Relaxed structures from a DFT study of gaseous HfCp2(OMe); name: bis(cyclopentadienyl)(methoxo)hafnium

They can include metastable forms and fragments. An ion may have rearranged or come apart. Learned potentials proposed many of the starting structures.

The neutral form of HfCp2(OMe) (11 C, 13 H, 1 Hf and 1 O atoms, doublet), relaxed in ωB97X-D3(BJ):
26
pbc="F F F"
Hf -0.056 0.023 -0.142
C -0.024 -1.242 2.032
C 1.284 -1.29 1.474
C 1.801 0.036 1.488
C 0.8 0.903 2.008
C -0.32 0.097 2.359
H -0.7 -2.091 2.143
H 1.816 -2.187 1.159
H 2.792 0.337 1.152
H 0.896 1.975 2.174
H -1.264 0.462 2.764
C -0.213 0.557 -2.532
C 0.28 1.733 -1.904
C 1.596 1.453 -1.441
C 1.902 0.113 -1.76
C 0.779 -0.457 -2.424
H -1.202 0.436 -2.973
H -0.236 2.69 -1.83
H 2.245 2.15 -0.91
H 2.829 -0.409 -1.519
H 0.714 -1.47 -2.821
C -3.175 -0.775 0.318
O -1.969 -0.371 -0.243
H -3.939 0.019 0.226
H -3.565 -1.676 -0.192
H -3.069 -1.018 1.394

The cation of HfCp2(OMe) (11 C, 13 H, 1 Hf and 1 O atoms, charge +1, singlet), relaxed in ωB97X-D3(BJ):
26
pbc="F F F"
Hf -0.013 -0.046 0.052
C 0.122 0.335 -2.378
C 1.101 1.182 -1.778
C 0.42 2.153 -1.003
C -0.977 1.9 -1.112
C -1.159 0.794 -1.983
H 0.322 -0.503 -3.05
H 2.18 1.11 -1.918
H 0.88 2.961 -0.434
H -1.773 2.482 -0.642
H -2.114 0.355 -2.27
C 1.144 -1.416 1.747
C 0.413 -0.433 2.448
C 0.974 0.844 2.131
C 2.074 0.634 1.262
C 2.157 -0.755 0.988
H 0.95 -2.49 1.764
H -0.436 -0.617 3.108
H 0.652 1.805 2.538
H 2.726 1.406 0.856
H 2.906 -1.241 0.359
C -2.555 -2.123 -0.148
O -1.425 -1.314 0.086
H -2.251 -3.179 -0.206
H -3.273 -2.006 0.678
H -3.045 -1.838 -1.094

The anion of HfCp2(OMe) (11 C, 13 H, 1 Hf and 1 O atoms, charge -1, singlet), relaxed in ωB97X-D3(BJ):
26
pbc="F F F"
Hf -0.067 0.183 0.102
C -0.93 1.773 -1.754
C -2.066 1.096 -1.275
C -2.213 1.354 0.119
C -1.145 2.252 0.481
C -0.317 2.481 -0.678
H -0.532 1.7 -2.768
H -2.688 0.414 -1.858
H -3.054 1.048 0.738
H -0.954 2.638 1.482
H 0.512 3.181 -0.767
C 0.585 -2.303 0.153
C -0.5 -2.086 -0.749
C 0.024 -1.279 -1.816
C 1.392 -0.945 -1.529
C 1.718 -1.62 -0.314
H 0.512 -2.833 1.105
H -1.473 -2.573 -0.714
H -0.526 -0.975 -2.706
H 2.09 -0.423 -2.182
H 2.668 -1.534 0.216
C 1.407 -0.322 2.958
O 0.647 0.275 1.979
H 0.804 -0.553 3.864
H 1.863 -1.281 2.625
H 2.243 0.333 3.287
